Relaxed surfaces of HgB4O7 (Pmn21)

Miller indices refer to the conventional cell with roughly a = 10.7 Å, b = 4.4 Å, c = 4.2 Å. A slab's termination, or an adsorbate's site, needn't be the most stable one. Unless it was free, the lattice is the bulk crystal's, which may come from another functional.

A (010) slab (24 B, 6 Hg and 42 O atoms), relaxed in r2SCAN:
72
Lattice="4.1935 0 0 0 10.6776 0 0 0 26.024" pbc="T T F"
O 0.256 3.393 6.725
O 0.256 7.284 6.725
Hg 0.193 5.339 6.863
O 2.63 0 7.305
B 2.009 1.186 7.557
O 0.674 1.277 7.598
O 0.674 9.401 7.598
B 2.009 9.492 7.557
B 0.075 2.574 7.804
B 0.075 8.104 7.804
O 2.734 2.29 8.044
O 2.734 8.388 8.044
O 0.632 2.999 9.165
O 0.632 7.679 9.165
B 2.094 2.729 9.409
B 2.094 7.949 9.409
O 0.373 5.339 9.632
Hg 4.157 0 9.848
O 2.709 3.874 9.872
O 2.709 6.804 9.872
B 4.115 4.064 10.033
B 4.115 6.613 10.033
O 2.292 1.477 10.18
O 2.292 9.2 10.18
O 0.275 3.814 11.449
O 0.275 6.863 11.449
B 2.036 1.282 11.613
B 2.036 9.396 11.613
O 0.615 1.411 11.857
Hg 2 5.339 11.95
O 0.615 9.267 11.857
O 2.52 0 12.03
B 0.031 2.653 12.25
B 0.031 8.025 12.25
O 2.726 2.379 12.415
O 2.726 8.299 12.415
O 0.629 2.96 13.609
O 0.629 7.717 13.609
B 2.127 2.686 13.774
B 2.127 7.991 13.774
O 0.424 5.339 13.994
Hg 4.097 0 14.074
O 2.712 3.928 14.167
O 2.712 6.75 14.167
B 4.133 4.057 14.411
B 4.133 6.621 14.411
O 2.372 1.525 14.575
O 2.372 9.153 14.575
O 0.195 3.862 15.844
O 0.195 6.816 15.844
B 2.018 1.275 15.991
B 2.018 9.403 15.991
O 0.612 1.465 16.152
Hg 2.06 5.339 16.176
O 0.612 9.212 16.152
O 2.469 0 16.392
B 4.19 2.61 16.615
B 4.19 8.068 16.615
O 2.729 2.34 16.859
O 2.729 8.338 16.859
O 0.638 3.049 17.98
O 0.638 7.629 17.98
B 2.172 2.765 18.22
B 2.172 7.913 18.22
O 2.771 4.062 18.426
O 2.771 6.616 18.426
B 4.105 4.153 18.466
B 4.105 6.525 18.466
O 0.534 5.339 18.719
Hg 2.29 0 19.161
O 2.353 1.946 19.299
O 2.353 8.732 19.299

A (110) slab (24 B, 6 Hg and 42 O atoms), relaxed in r2SCAN:
72
Lattice="4.1935 0 0 0 11.5448 0 0 0 26.0254" pbc="T T F"
O 0.06 2.5 7.049
Hg 1.93 3.713 7.285
O 0.646 6.464 7.466
B 1.897 6.845 7.814
O 0.696 0.265 7.922
O 2.276 8.134 7.97
B 0.078 1.558 8.081
O 2.736 5.77 8.092
B 1.96 0.009 8.308
O 2.76 1.202 8.5
B 4.115 5.88 8.558
O 2.458 10.388 8.739
O 0.413 4.555 8.927
B 1.939 9.04 8.99
O 0.673 2.168 9.39
O 0.555 9.125 9.429
B 2.15 1.994 9.687
O 2.744 3.266 9.694
B 4.158 3.522 9.793
O 0.054 6.69 9.825
B 4.113 8.065 10.182
O 2.661 8.466 10.285
Hg 4.005 10.986 10.733
O 2.371 1.106 10.83
O 0.312 3.829 11.164
Hg 1.93 5.518 11.199
O 0.56 8.199 11.585
B 2.041 8.553 11.645
O 2.237 9.931 12.033
B 2.037 1.472 12.225
O 0.625 1.71 12.35
B 0.054 3.006 12.321
O 2.646 7.516 12.438
O 2.745 2.809 12.556
B 4.064 7.5 12.759
O 0.362 6.153 12.884
O 2.459 0.454 13.142
B 1.967 10.652 13.266
O 0.648 3.798 13.47
O 0.549 10.635 13.588
B 2.151 3.601 13.705
O 2.722 4.897 13.676
B 4.134 5.135 13.801
O 0.141 8.221 13.992
B 4.137 9.599 14.38
O 2.657 9.953 14.441
Hg 4.026 1.089 14.827
O 2.408 2.778 14.861
O 0.274 5.5 15.195
Hg 1.908 7.165 15.293
O 0.564 9.685 15.74
B 2.016 10.087 15.844
B 2.061 3.085 16.233
O 2.151 11.462 16.2
O 0.647 3.341 16.332
B 0.053 4.613 16.338
O 2.77 4.439 16.635
O 2.652 9.027 16.597
B 4.036 9.112 17.035
O 2.51 2.052 17.099
O 0.361 7.764 17.287
B 2.018 0.727 17.468
O 0.663 5.405 17.525
B 4.056 6.598 17.718
O 0.639 0.837 17.934
B 2.174 5.049 17.944
O 2.793 6.342 18.104
O 0.179 10.017 18.055
B 3.993 11.307 18.212
O 2.743 0.143 18.56
Hg 4.026 2.894 18.74
O 2.157 4.107 18.977

A (100) slab (16 B, 4 Hg and 28 O atoms), relaxed in r2SCAN:
48
Lattice="4.3898 0 0 0 8.3871 0 0 0 24.8176" pbc="T T F"
Hg 1.402 3.679 6.625
O 3.495 3.804 6.888
B 3.626 4.275 8.324
O 3.323 5.637 8.434
O 3.397 1.411 8.508
O 0.595 8.049 8.624
O 0.559 3.886 8.667
B 3.741 0.133 8.76
O 2.72 3.523 9.338
O 2.77 7.723 9.397
B 2.903 2.071 9.673
B 2.947 6.188 9.657
B 1.424 8.327 9.746
B 1.419 4.153 9.771
O 1.58 1.433 10.024
O 1.607 5.622 10.04
O 3.714 1.884 10.883
O 3.752 6.017 10.853
O 1.049 3.549 11.003
O 1.044 7.738 10.99
B 0.742 2.139 11.116
B 0.761 6.321 11.111
Hg 2.98 0.124 12.426
O 1.141 1.651 12.405
Hg 2.98 4.317 12.391
O 1.141 5.845 12.412
B 0.761 2.127 13.707
B 0.742 6.332 13.701
O 1.044 3.544 13.828
O 1.049 7.743 13.814
O 3.714 6.077 13.934
O 3.752 1.823 13.964
O 1.607 1.428 14.778
O 1.58 5.626 14.794
B 1.419 8.347 15.047
B 1.424 4.133 15.072
B 2.903 6.264 15.145
B 2.947 1.994 15.161
O 2.77 3.529 15.421
O 2.72 7.716 15.48
B 3.741 4.327 16.058
O 0.595 3.856 16.194
O 0.559 8.08 16.15
O 3.397 5.604 16.31
O 3.323 1.443 16.383
B 3.626 0.082 16.493
O 3.495 7.998 17.929
Hg 1.402 7.873 18.193

A (111) slab (32 B, 8 Hg and 56 O atoms), relaxed in r2SCAN with the first 38 atoms held:
96
Lattice="6.0709 0 0 2.8967 11.0998 0 0 0 26.029" pbc="T T F"
B 3.937 8.274 10.837
B 5.589 4.063 11.151
O 2.196 2.282 11.286
O 3.224 9.418 11.296
O 6.908 9.328 11.39
Hg 2.552 5.311 11.46
O 4.954 5.292 11.526
B 3.594 2.436 11.853
B 5.589 6.535 11.853
O 0.327 1.075 12.079
O 4.504 7.608 12.076
O 4.011 1.102 12.206
O 6.389 3.536 12.244
B 8.138 9.325 12.163
B 1.04 2.289 12.29
Hg 5.147 10.562 12.514
B 5.242 0.698 12.866
O 3.498 3.418 12.878
O 2.196 7.979 12.904
O 6.389 6.41 13.06
O 8.142 10.388 13.125
B 3.594 7.55 13.306
O 1.607 2.205 13.694
O 3.498 6.176 13.662
B 7.111 7.446 13.754
B 2.692 3.234 14.068
O 5.37 1.454 14.203
O 6.398 8.589 14.213
O 4.011 8.5 14.307
O 2.058 4.464 14.443
Hg 5.726 4.483 14.377
B 0.697 1.608 14.77
B 2.692 5.707 14.77
O 3.502 0.247 14.996
O 7.678 6.78 14.993
O 1.115 0.274 15.123
B 5.242 8.497 15.08
O 3.493 2.707 15.161
O 7.988 9.512 7.137
O 6.021 8.025 7.236
B 3.101 9.178 7.75
O 1.306 3.883 7.921
O 3.355 7.849 7.942
B 6.82 8.994 7.877
O 6.147 10.194 8.335
O 5.111 3.072 8.378
Hg 5.522 6.272 8.449
O 3.776 10.187 8.374
B 2.171 4.773 8.472
O 1.853 6.108 8.469
Hg 5.052 0.591 8.652
B 6.463 3.27 8.874
B 2.458 7.325 8.955
O 3.199 1.956 9.109
O 3.329 4.438 9.153
O 7.417 8.368 9.189
B 4.993 10.166 9.21
O 0.806 1.923 9.309
B 4.004 3.129 9.29
B 2.053 1.518 9.894
O 6.4 4.271 9.983
O 5.087 8.797 9.984
O 2.109 0.116 10.161
O 3.193 7.188 10.198
B 6.512 8.368 10.393
O 4.479 3.07 10.78
O 6.416 6.997 10.78
B 4.213 1.487 15.206
Hg 8.293 9.785 15.234
O 6.652 2.625 15.779
B 5.261 10.937 15.777
O 5.384 7.129 15.852
O 3.446 5.603 16.039
O 5.23 9.541 16.054
B 6.799 6.724 16.212
O 4.778 1.447 16.654
O 6.801 5.361 16.692
B 4.243 6.588 16.776
B 5.936 2.439 17.005
O 2.486 0.545 17.144
O 7.226 7.649 17.235
Hg 2.88 3.765 17.318
O 3.54 7.739 17.317
B 5.714 4.946 17.43
O 5.402 3.656 17.534
B 3.852 1.142 17.83
B 2.319 8.049 17.795
B 1.308 0.715 17.902
O 4.845 5.901 17.885
O 0.654 1.855 18.042
O 3.66 10.658 18.429
O 7.311 11.093 18.548
O 3.411 2.189 18.593
Hg 5.46 8.87 18.599
B 8.396 10.314 18.627
O 8.234 8.95 18.845
